Relaxed structures from a DFT study of these cases:
- trimethylaluminium adsorbed on a full inhibitor layer of bis(dimethylamino)dimethylsilane (bound by SiMe2(NMe2)2 → SiC6H17N2* + ½ H2; 1.9 per nm²) on bare Ru(0001)
- the reaction AlMe3 → C3H8Al* + H* (by C-H scission; AlMe3 = trimethylaluminium) at a full inhibitor layer of bis(dimethylamino)dimethylsilane (bound by SiMe2(NMe2)2 → SiC6H17N2* + ½ H2; 1.9 per nm²) on bare Ru(0001)
- the reaction AlMe3 → AlMe2* + Me* (AlMe3 = trimethylaluminium) at a full inhibitor layer of bis(dimethylamino)dimethylsilane (bound by SiMe2(NMe2)2 → SiC6H17N2* + ½ H2; 1.9 per nm²) on bare Ru(0001)
- trimethylaluminium adsorbed on a full inhibitor layer of bis(dimethylamino)dimethylsilane (bound by SiMe2(NMe2)2 → SiC6H17N2* + ½ H2; 1.9 per nm²), less one molecule per cell, on bare Ru(0001)
- the reaction AlMe3 → AlMe2* + Me* (AlMe3 = trimethylaluminium) at a full inhibitor layer of bis(dimethylamino)dimethylsilane (bound by SiMe2(NMe2)2 → SiC6H17N2* + ½ H2; 1.9 per nm²), less one molecule per cell, on bare Ru(0001)

They can include metastable forms and reference structures, such as a clean host or a free molecule. Learned potentials proposed many of the starting structures, and made any amorphous part.

A slab (AlC21H60N6Ru100Si3), relaxed in r2SCAN+rVV10 with the first 50 atoms held:
191
Lattice="13.485 0 0 -6.7425 11.6784 0 0 0 27.5" pbc="T T F"
Ru 0 1.557 6
Ru 2.697 1.557 6
Ru 5.394 1.557 6
Ru 8.091 1.557 6
Ru 10.788 1.557 6
Ru -1.349 3.893 6
Ru 1.348 3.893 6
Ru 4.045 3.893 6
Ru 6.742 3.893 6
Ru 9.439 3.893 6
Ru -2.697 6.229 6
Ru 0 6.229 6
Ru 2.697 6.229 6
Ru 5.394 6.229 6
Ru 8.091 6.229 6
Ru -4.046 8.564 6
Ru -1.349 8.564 6
Ru 1.348 8.564 6
Ru 4.045 8.564 6
Ru 6.742 8.564 6
Ru -5.394 10.9 6
Ru -2.697 10.9 6
Ru 0 10.9 6
Ru 2.697 10.9 6
Ru 5.394 10.9 6
Ru 1.348 0.779 8.126
Ru 4.045 0.779 8.126
Ru 6.742 0.779 8.126
Ru 9.439 0.779 8.126
Ru 12.136 0.779 8.126
Ru 0 3.114 8.126
Ru 2.697 3.114 8.126
Ru 5.394 3.114 8.126
Ru 8.091 3.114 8.126
Ru 10.788 3.114 8.126
Ru -1.349 5.45 8.126
Ru 1.348 5.45 8.126
Ru 4.045 5.45 8.126
Ru 6.742 5.45 8.126
Ru 9.439 5.45 8.126
Ru -2.697 7.786 8.126
Ru 0 7.786 8.126
Ru 2.697 7.786 8.126
Ru 5.394 7.786 8.126
Ru 8.091 7.786 8.126
Ru -4.046 10.121 8.126
Ru -1.349 10.121 8.126
Ru 1.348 10.121 8.126
Ru 4.045 10.121 8.126
Ru 6.742 10.121 8.126
Ru 2.696 1.556 10.239
Ru 5.396 1.562 10.248
Ru 8.093 1.557 10.237
Ru -4.053 8.562 10.228
Ru -1.361 8.567 10.234
Ru 6.744 8.564 10.248
Ru -2.692 10.899 10.25
Ru -0.002 10.895 10.245
Ru 2.695 10.896 10.243
Ru 5.395 10.902 10.247
Ru -0.01 1.555 10.27
Ru 10.803 1.557 10.255
Ru -1.343 3.878 10.28
Ru 1.344 3.888 10.253
Ru 4.063 3.891 10.269
Ru 6.732 3.901 10.273
Ru 9.449 3.889 10.26
Ru -2.71 6.244 10.259
Ru 0.006 6.225 10.251
Ru 2.702 6.221 10.254
Ru 5.398 6.217 10.253
Ru 8.09 6.231 10.26
Ru 1.356 8.558 10.255
Ru 4.043 8.558 10.259
Ru -5.396 10.906 10.251
Ru 1.382 0.745 12.28
Ru 6.752 0.728 12.277
Ru 4.046 0.764 12.284
Ru 9.404 0.76 12.272
Ru 2.709 3.088 12.268
Ru 8.109 3.112 12.271
Ru -1.355 5.463 12.282
Ru 1.359 5.455 12.28
Ru 9.423 5.46 12.289
Ru -0.005 7.8 12.306
Ru 2.687 7.801 12.299
Ru 5.386 7.816 12.284
Ru 8.134 7.815 12.275
Ru -4.053 10.129 12.301
Ru 1.363 10.124 12.292
Ru 4.027 10.078 12.278
Ru 6.751 10.102 12.284
Ru -1.339 10.165 12.283
Ru 12.122 0.719 12.39
Ru 0.03 3.099 12.382
Ru 5.415 3.073 12.391
Ru 10.767 3.123 12.365
Ru 4.017 5.444 12.357
Ru 6.772 5.499 12.386
Ru -2.661 7.785 12.378
C -1.524 7.363 14.164
H -0.402 7.614 14.19
H -1.525 6.249 14.305
H 7.818 3.055 14.435
H 9.752 0.77 14.546
C 10.692 3.267 14.52
C 3.825 5.308 14.506
H 5.321 7.436 14.483
H -2.892 10.182 14.535
H 1.381 1.254 14.608
N 11.882 0.574 14.677
H 2.197 2.798 14.681
N 0.132 2.982 14.661
N 5.712 3.017 14.68
H 1.033 4.898 14.737
N 6.712 5.812 14.67
H 7.041 7.899 14.668
H 3.614 10.783 14.7
H 7.12 1.452 14.757
H 10.775 4.311 14.84
H 3.039 4.606 14.796
H 0.2 9.612 14.776
H -4.625 9.94 14.801
H 4.738 1.152 14.859
H 9.749 2.897 14.932
H 3.531 6.276 14.931
H 5.815 10.28 14.913
C 10.51 0.139 15.033
C 7.052 2.516 15.011
H 8.696 6.436 14.963
C 6.27 7.19 14.99
C 1.333 2.248 15.063
H 8.466 4.696 15.14
H -6.406 11.484 15.128
Si 12.057 2.282 15.207
Si 5.396 4.711 15.203
H -0.674 4.865 15.177
C 0.262 4.325 15.265
C 8.018 5.662 15.346
C -3.65 10.039 15.315
C 6.035 11.27 15.331
C 4.773 2.113 15.388
H 3.778 2.537 15.408
H 0.875 7.363 15.703
H -1.002 10.577 15.665
C -0.143 9.916 15.773
Si -1.985 7.886 15.932
H -3.682 10.963 15.912
H 10.346 0.177 16.121
H 7.284 2.637 16.081
H 6.109 7.319 16.07
N -3.366 8.878 16.121
H 1.419 2.161 16.156
H 0.539 4.253 16.325
H 0.664 10.479 16.252
H 5.099 1.941 16.42
H 7.914 5.793 16.431
H 5.866 11.246 16.415
H -3.021 5.739 16.556
N -0.503 8.743 16.615
C 0.674 7.833 16.672
H 8.134 8.754 16.783
H -1.317 5.752 16.986
C -2.222 6.358 16.972
H 1.555 8.409 16.955
C 12.122 2.257 17.087
C 5.428 4.681 17.084
C -4.334 8.738 17.196
H 0.512 7.064 17.428
H 11.264 1.718 17.495
H -0.464 1.797 17.506
H -1.426 3.277 17.475
H 4.529 4.183 17.457
H 6.289 4.168 17.519
H 5.412 5.695 17.49
H -2.554 11.235 17.618
H -4.203 7.801 17.733
H -4.25 9.559 17.92
H 5.708 0.385 17.952
H -2.464 6.589 18.007
H 1.783 10.508 18.277
C -1.698 11.262 18.298
Al -0.687 9.568 18.522
C 1.202 9.945 19.018
H 1.793 9.062 19.282
H -2.086 11.583 19.272
H -2.592 8.083 19.603
H -1.044 7.24 19.706
C -1.515 8.229 19.723
H 1.182 10.576 19.916
H -1.376 8.604 20.745

A slab (AlC21H60N6Ru100Si3), relaxed in r2SCAN+rVV10 with the first 50 atoms held:
191
Lattice="13.485 0 0 -6.7425 11.6784 0 0 0 27.5" pbc="T T F"
Ru 0 1.557 6
Ru 2.697 1.557 6
Ru 5.394 1.557 6
Ru 8.091 1.557 6
Ru 10.788 1.557 6
Ru -1.349 3.893 6
Ru 1.348 3.893 6
Ru 4.045 3.893 6
Ru 6.742 3.893 6
Ru 9.439 3.893 6
Ru -2.697 6.229 6
Ru 0 6.229 6
Ru 2.697 6.229 6
Ru 5.394 6.229 6
Ru 8.091 6.229 6
Ru -4.046 8.564 6
Ru -1.349 8.564 6
Ru 1.348 8.564 6
Ru 4.045 8.564 6
Ru 6.742 8.564 6
Ru -5.394 10.9 6
Ru -2.697 10.9 6
Ru 0 10.9 6
Ru 2.697 10.9 6
Ru 5.394 10.9 6
Ru 1.348 0.779 8.126
Ru 4.045 0.779 8.126
Ru 6.742 0.779 8.126
Ru 9.439 0.779 8.126
Ru 12.136 0.779 8.126
Ru 0 3.114 8.126
Ru 2.697 3.114 8.126
Ru 5.394 3.114 8.126
Ru 8.091 3.114 8.126
Ru 10.788 3.114 8.126
Ru -1.349 5.45 8.126
Ru 1.348 5.45 8.126
Ru 4.045 5.45 8.126
Ru 6.742 5.45 8.126
Ru 9.439 5.45 8.126
Ru -2.697 7.786 8.126
Ru 0 7.786 8.126
Ru 2.697 7.786 8.126
Ru 5.394 7.786 8.126
Ru 8.091 7.786 8.126
Ru -4.046 10.121 8.126
Ru -1.349 10.121 8.126
Ru 1.348 10.121 8.126
Ru 4.045 10.121 8.126
Ru 6.742 10.121 8.126
Ru 2.695 1.557 10.245
Ru 5.396 1.566 10.245
Ru 8.087 1.557 10.243
Ru -1.362 8.557 10.212
Ru 6.747 8.569 10.249
Ru -5.402 10.905 10.242
Ru -0.005 10.903 10.243
Ru 2.696 10.897 10.242
Ru 5.393 10.903 10.246
Ru -0.011 1.557 10.267
Ru 10.801 1.559 10.253
Ru -1.346 3.88 10.256
Ru 1.344 3.889 10.252
Ru 4.061 3.893 10.266
Ru 6.73 3.905 10.276
Ru 9.446 3.893 10.258
Ru -2.7 6.237 10.255
Ru -0.004 6.23 10.261
Ru 2.705 6.221 10.25
Ru 5.399 6.219 10.253
Ru 8.089 6.229 10.26
Ru -4.039 8.558 10.253
Ru 1.347 8.556 10.251
Ru 4.04 8.564 10.259
Ru -2.693 10.907 10.25
Ru 6.755 0.741 12.276
Ru 1.382 0.757 12.277
Ru 4.036 0.779 12.282
Ru 9.399 0.761 12.268
Ru 2.7 3.082 12.269
Ru 8.103 3.114 12.271
Ru -1.356 5.449 12.281
Ru 1.347 5.474 12.275
Ru 9.453 5.488 12.292
Ru -0.001 7.784 12.327
Ru 2.677 7.802 12.295
Ru 5.383 7.821 12.281
Ru 8.146 7.82 12.285
Ru -4.085 10.15 12.293
Ru -1.349 10.124 12.304
Ru 1.38 10.135 12.287
Ru 4.02 10.082 12.281
Ru 6.756 10.104 12.286
Ru 12.123 0.726 12.384
Ru 0.022 3.112 12.376
Ru 5.41 3.083 12.391
Ru 10.754 3.13 12.359
Ru 4.011 5.447 12.351
Ru 6.766 5.503 12.387
Ru -2.693 7.794 12.424
C -1.461 8.553 14.027
H -1.238 9.7 14.113
H -0.398 8.094 14.165
H 7.779 3.166 14.449
H 5.26 7.458 14.427
C 10.585 3.187 14.509
C 3.78 5.365 14.497
H 9.793 0.618 14.619
N 0.036 3.106 14.645
H 6.981 7.93 14.635
N 11.936 0.578 14.664
N 5.68 3.057 14.671
H 0.888 5.039 14.741
N 6.66 5.843 14.667
H 3.777 10.684 14.712
H 1.423 1.504 14.811
H 7.137 1.537 14.759
H 2.101 3.112 14.819
H 2.967 4.703 14.803
H -0.877 5.019 14.756
H -4.453 10.538 14.821
H 4.887 1.131 14.87
H 9.67 2.718 14.88
H 10.576 4.216 14.876
H 3.521 6.35 14.905
H 6.007 10.334 14.886
H -2.739 10.907 14.902
C 7.031 2.597 15.018
H 8.624 6.497 14.976
C 6.205 7.224 14.951
H -6.292 11.623 15.018
C 10.613 0.041 15.064
C 0.012 4.503 15.125
Si 12.01 2.297 15.189
H 3.73 2.418 15.207
C 1.266 2.515 15.186
Si 5.34 4.745 15.199
H 8.423 4.762 15.205
C 4.761 2.111 15.341
H 0.492 10.09 15.319
C 6.179 11.344 15.281
C 7.955 5.726 15.372
H -2.745 6.092 15.443
C -3.59 10.606 15.511
H 0.811 7.63 15.746
Si -2.015 8.358 15.823
H 6.018 7.376 16.025
H 7.248 2.725 16.089
H 10.498 0.044 16.158
H 0.037 4.544 16.223
N -3.363 9.345 16.172
H -0.82 10.942 16.178
H -3.798 11.408 16.235
H 1.278 2.524 16.285
C -2.351 6.607 16.321
C -0.012 10.217 16.285
H 4.985 2.027 16.413
H 6.068 11.32 16.373
H 7.829 5.886 16.451
H 8.066 9.065 16.472
H -1.459 6.084 16.656
C 0.562 7.936 16.77
N -0.548 8.927 16.798
C -4.477 9.011 17.037
H 0.709 10.616 17.003
C 12.07 2.278 17.071
C 5.372 4.715 17.079
H -3.078 6.539 17.129
H 1.45 8.386 17.216
H 0.299 7.06 17.362
H -4.387 8.009 17.447
H -0.541 1.787 17.504
H 11.185 1.775 17.468
H -1.447 3.3 17.457
H 4.488 4.194 17.456
H 6.248 4.231 17.516
H 5.327 5.731 17.48
H -4.545 9.712 17.879
H -2.725 11.171 18.158
H 5.568 0.219 18.574
Al -0.96 9.309 18.798
C -1.86 11.079 18.822
H 1.57 10.053 19.126
H -1.57 6.783 19.211
H -3.056 7.73 19.217
C -1.994 7.757 19.476
C 0.853 9.379 19.608
H 1.341 8.402 19.693
H -2.225 11.289 19.834
H -1.954 7.808 20.572
H 0.745 9.751 20.635

A slab (C18H51N6Ru100Si3), relaxed in r2SCAN+rVV10 with the first 50 atoms held:
178
Lattice="13.485 0 0 -6.7425 11.6784 0 0 0 25" pbc="T T F"
Ru 0 1.557 6
Ru 2.697 1.557 6
Ru 5.394 1.557 6
Ru 8.091 1.557 6
Ru 10.788 1.557 6
Ru -1.349 3.893 6
Ru 1.348 3.893 6
Ru 4.045 3.893 6
Ru 6.742 3.893 6
Ru 9.439 3.893 6
Ru -2.697 6.229 6
Ru 0 6.229 6
Ru 2.697 6.229 6
Ru 5.394 6.229 6
Ru 8.091 6.229 6
Ru -4.046 8.564 6
Ru -1.349 8.564 6
Ru 1.348 8.564 6
Ru 4.045 8.564 6
Ru 6.742 8.564 6
Ru -5.394 10.9 6
Ru -2.697 10.9 6
Ru 0 10.9 6
Ru 2.697 10.9 6
Ru 5.394 10.9 6
Ru 1.348 0.779 8.126
Ru 4.045 0.779 8.126
Ru 6.742 0.779 8.126
Ru 9.439 0.779 8.126
Ru 12.136 0.779 8.126
Ru 0 3.114 8.126
Ru 2.697 3.114 8.126
Ru 5.394 3.114 8.126
Ru 8.091 3.114 8.126
Ru 10.788 3.114 8.126
Ru -1.349 5.45 8.126
Ru 1.348 5.45 8.126
Ru 4.045 5.45 8.126
Ru 6.742 5.45 8.126
Ru 9.439 5.45 8.126
Ru -2.697 7.786 8.126
Ru 0 7.786 8.126
Ru 2.697 7.786 8.126
Ru 5.394 7.786 8.126
Ru 8.091 7.786 8.126
Ru -4.046 10.121 8.126
Ru -1.349 10.121 8.126
Ru 1.348 10.121 8.126
Ru 4.045 10.121 8.126
Ru 6.742 10.121 8.126
Ru 2.695 1.557 10.244
Ru 5.395 1.565 10.245
Ru 8.087 1.556 10.243
Ru -1.362 8.56 10.214
Ru 6.746 8.569 10.247
Ru -5.402 10.906 10.242
Ru -0.006 10.902 10.245
Ru 2.696 10.897 10.243
Ru 5.393 10.902 10.246
Ru -0.011 1.558 10.265
Ru 10.8 1.559 10.252
Ru -1.347 3.88 10.255
Ru 1.345 3.89 10.251
Ru 4.061 3.893 10.266
Ru 6.73 3.905 10.275
Ru 9.446 3.893 10.258
Ru -2.7 6.237 10.254
Ru -0.004 6.23 10.261
Ru 2.705 6.221 10.251
Ru 5.398 6.218 10.254
Ru 8.089 6.23 10.259
Ru -4.04 8.559 10.251
Ru 1.346 8.556 10.253
Ru 4.04 8.564 10.258
Ru -2.691 10.905 10.257
Ru 6.754 0.739 12.277
Ru 1.381 0.761 12.275
Ru 4.035 0.781 12.283
Ru 9.399 0.761 12.268
Ru 2.699 3.083 12.269
Ru 8.103 3.113 12.27
Ru -1.356 5.45 12.28
Ru 1.348 5.474 12.274
Ru 9.454 5.488 12.291
Ru -0.002 7.78 12.326
Ru 2.677 7.801 12.295
Ru 5.383 7.822 12.28
Ru 8.142 7.816 12.282
Ru -1.344 10.123 12.32
Ru 1.381 10.134 12.291
Ru 4.02 10.082 12.28
Ru 6.75 10.103 12.284
Ru -4.087 10.15 12.298
Ru 12.122 0.728 12.38
Ru 0.022 3.113 12.373
Ru 5.41 3.081 12.391
Ru 10.753 3.131 12.36
Ru 4.013 5.449 12.355
Ru 6.77 5.502 12.387
Ru -2.7 7.791 12.418
C -1.482 8.548 14.016
H -1.201 9.691 14.127
H -0.444 8.049 14.186
H 7.782 3.157 14.445
H 5.307 7.469 14.437
C 10.585 3.195 14.512
C 3.801 5.376 14.507
H 9.799 0.62 14.627
N 0.039 3.121 14.644
N 11.941 0.587 14.662
H 7.137 1.526 14.743
N 5.684 3.051 14.672
H -0.882 5.032 14.742
H 0.883 5.057 14.735
N 6.689 5.84 14.676
H 7.027 7.925 14.659
H -4.671 10.249 14.724
H 3.788 10.689 14.714
H -2.989 10.788 14.738
H 1.433 1.527 14.822
H 2.103 3.139 14.809
H 2.985 4.72 14.816
H 4.895 1.121 14.897
H 9.673 2.723 14.883
H 10.573 4.226 14.872
H 3.55 6.365 14.91
H 6.024 10.349 14.872
C 7.033 2.585 15.011
H 8.67 6.465 14.969
C 6.245 7.222 14.967
H -6.284 11.647 14.99
C 10.622 0.046 15.068
C 0.007 4.52 15.116
Si 12.015 2.307 15.181
H 3.731 2.414 15.188
C 1.273 2.541 15.186
Si 5.361 4.746 15.193
H 8.437 4.737 15.219
C 4.76 2.112 15.343
C 6.193 11.359 15.267
C 7.987 5.711 15.375
C -3.804 10.456 15.386
H -2.578 6.035 15.574
Si -2.008 8.409 15.844
H 1.177 9.032 15.761
H 6.052 7.366 16.041
H -4.079 11.307 16.03
H 7.255 2.702 16.083
H -0.203 11.066 16.105
H 10.511 0.047 16.163
H 0.024 4.565 16.215
N -3.438 9.303 16.161
H 1.289 2.565 16.286
H 4.972 2.051 16.419
C -2.226 6.649 16.403
H 0.595 7.486 16.387
H 6.096 11.332 16.361
H 7.868 5.887 16.453
C 0.635 8.558 16.598
H -1.296 6.23 16.785
H 8.098 8.811 16.811
N -0.7 9.103 16.771
C -0.649 10.539 16.967
C 12.084 2.281 17.067
C 5.405 4.711 17.079
H -1.653 10.932 17.131
H -2.961 6.582 17.207
C -4.387 9.028 17.215
H -0.523 1.785 17.486
H 11.201 1.775 17.467
H -1.426 3.301 17.457
H 4.511 4.214 17.463
H 6.275 4.203 17.503
H 5.394 5.728 17.48
H 1.232 8.699 17.508
H -4.077 8.179 17.822
H -0.042 10.78 17.849
H -4.487 9.893 17.887

A slab (AlC21H60N6Ru100Si3), relaxed in r2SCAN+rVV10 with the first 50 atoms held:
191
Lattice="13.485 0 0 -6.7425 11.6784 0 0 0 27.5" pbc="T T F"
Ru 0 1.557 6
Ru 2.697 1.557 6
Ru 5.394 1.557 6
Ru 8.091 1.557 6
Ru 10.788 1.557 6
Ru -1.349 3.893 6
Ru 1.348 3.893 6
Ru 4.045 3.893 6
Ru 6.742 3.893 6
Ru 9.439 3.893 6
Ru -2.697 6.229 6
Ru 0 6.229 6
Ru 2.697 6.229 6
Ru 5.394 6.229 6
Ru 8.091 6.229 6
Ru -4.046 8.564 6
Ru -1.349 8.564 6
Ru 1.348 8.564 6
Ru 4.045 8.564 6
Ru 6.742 8.564 6
Ru -5.394 10.9 6
Ru -2.697 10.9 6
Ru 0 10.9 6
Ru 2.697 10.9 6
Ru 5.394 10.9 6
Ru 1.348 0.779 8.126
Ru 4.045 0.779 8.126
Ru 6.742 0.779 8.126
Ru 9.439 0.779 8.126
Ru 12.136 0.779 8.126
Ru 0 3.114 8.126
Ru 2.697 3.114 8.126
Ru 5.394 3.114 8.126
Ru 8.091 3.114 8.126
Ru 10.788 3.114 8.126
Ru -1.349 5.45 8.126
Ru 1.348 5.45 8.126
Ru 4.045 5.45 8.126
Ru 6.742 5.45 8.126
Ru 9.439 5.45 8.126
Ru -2.697 7.786 8.126
Ru 0 7.786 8.126
Ru 2.697 7.786 8.126
Ru 5.394 7.786 8.126
Ru 8.091 7.786 8.126
Ru -4.046 10.121 8.126
Ru -1.349 10.121 8.126
Ru 1.348 10.121 8.126
Ru 4.045 10.121 8.126
Ru 6.742 10.121 8.126
Ru 2.693 1.564 10.235
Ru 8.088 1.551 10.249
Ru 10.798 1.565 10.249
Ru 1.35 3.888 10.245
Ru -0.006 6.224 10.241
Ru 5.4 6.218 10.249
Ru -1.355 8.567 10.248
Ru 1.361 8.567 10.249
Ru 4.04 8.57 10.249
Ru 6.748 8.576 10.23
Ru -5.401 10.896 10.234
Ru -2.69 10.886 10.248
Ru 2.704 10.891 10.234
Ru -0.013 1.566 10.265
Ru 5.399 1.567 10.279
Ru -1.345 3.88 10.257
Ru 4.063 3.891 10.265
Ru 6.727 3.904 10.281
Ru 9.442 3.892 10.26
Ru -2.704 6.227 10.252
Ru 2.709 6.223 10.251
Ru 8.088 6.229 10.254
Ru -4.051 8.559 10.257
Ru 0.023 10.889 10.252
Ru 5.39 10.907 10.25
Ru 1.325 0.783 12.251
Ru 4.03 0.762 12.294
Ru 6.76 0.767 12.279
Ru 9.415 0.778 12.27
Ru 2.7 3.093 12.267
Ru 8.096 3.123 12.276
Ru 10.751 3.147 12.347
Ru 4.006 5.449 12.343
Ru -1.334 5.459 12.265
Ru 1.341 5.47 12.262
Ru 9.422 5.459 12.284
Ru 0.035 7.748 12.258
Ru 2.692 7.799 12.289
Ru 5.395 7.82 12.278
Ru 8.082 7.81 12.292
Ru -1.282 10.125 12.293
Ru 4.035 10.082 12.274
Ru 6.734 10.117 12.285
Ru 12.124 0.755 12.365
Ru 0.023 3.131 12.377
Ru 5.404 3.097 12.41
Ru 6.76 5.511 12.394
Ru -2.679 7.763 12.389
Ru 1.347 10.087 12.405
Ru -4.043 10.207 12.378
H 3.651 0.511 14.129
H -1.528 7.213 14.265
Al -4.148 8.679 14.337
H -0.793 10.008 14.268
C 0.314 10.28 14.305
C -3.516 11.136 14.257
H 9.722 0.918 14.416
H 5.154 7.426 14.409
H 7.757 3.269 14.451
C 10.592 3.379 14.494
C 3.712 5.343 14.48
N 11.846 0.708 14.61
H 3.578 10.917 14.572
H 0.319 11.353 14.576
N 0.028 3.143 14.659
N 5.676 3.105 14.741
N 6.585 5.865 14.712
H 6.84 7.959 14.68
H 1.3 1.46 14.771
H 7.178 1.64 14.836
H 2.097 3.014 14.797
H 10.658 4.426 14.811
H 2.926 4.639 14.758
H 0.946 5.035 14.785
H 1.23 7.24 14.789
C -2.4 7.66 14.767
C 10.468 0.267 14.912
H 9.653 2.993 14.897
H -0.811 5.083 14.853
H 3.406 6.305 14.905
H 5.777 10.418 14.874
H -2.744 10.674 14.889
H -4.365 11.36 14.911
H 8.561 6.444 15.049
C 6.083 7.234 14.976
C 7.046 2.7 15.065
H -6.448 11.625 15.058
H 5.021 1.171 15.177
Si 11.968 2.408 15.17
C 1.226 2.471 15.167
C 0.067 4.523 15.179
Si 5.27 4.782 15.221
H 3.762 2.401 15.314
H 3.404 8.697 15.263
C 5.995 11.415 15.275
H 8.28 4.756 15.386
H -2.828 6.864 15.388
H -1.991 8.438 15.423
C 4.81 2.186 15.501
C 7.843 5.741 15.472
H -0.172 7.07 15.84
C 0.814 7.522 15.765
Si 0.738 9.376 15.914
H 10.253 0.294 15.987
H 5.85 7.385 16.04
H 7.291 2.864 16.127
C -4.776 9.039 16.194
H 7.758 9.578 16.239
H 1.257 2.451 16.267
H 0.123 4.535 16.278
C 3.423 9.024 16.309
H 5.838 11.406 16.362
H 7.689 5.981 16.531
H 1.454 7.09 16.54
H 4.35 9.588 16.459
H 6.211 0.113 16.575
H 5.01 2.254 16.578
N 2.27 9.844 16.609
H -4.03 9.656 16.709
H 8.592 8.129 16.787
H 3.485 8.126 16.95
N -0.527 9.755 17.047
C 12 2.339 17.055
C 5.242 4.803 17.109
H -2.073 11.193 17.204
C -0.979 11.103 17.29
H 11.112 1.821 17.426
H -0.614 1.838 17.483
H -1.522 3.351 17.464
H 4.319 4.346 17.474
H 5.246 5.833 17.477
H 6.08 4.285 17.584
H -0.58 7.843 17.916
C 2.354 10.42 17.933
H 3.268 11.025 18.032
C -0.915 8.859 18.117
H 1.502 11.068 18.136
H -2.009 8.836 18.224
H -0.708 11.45 18.3
H 2.395 9.656 18.728
H -0.496 9.171 19.086
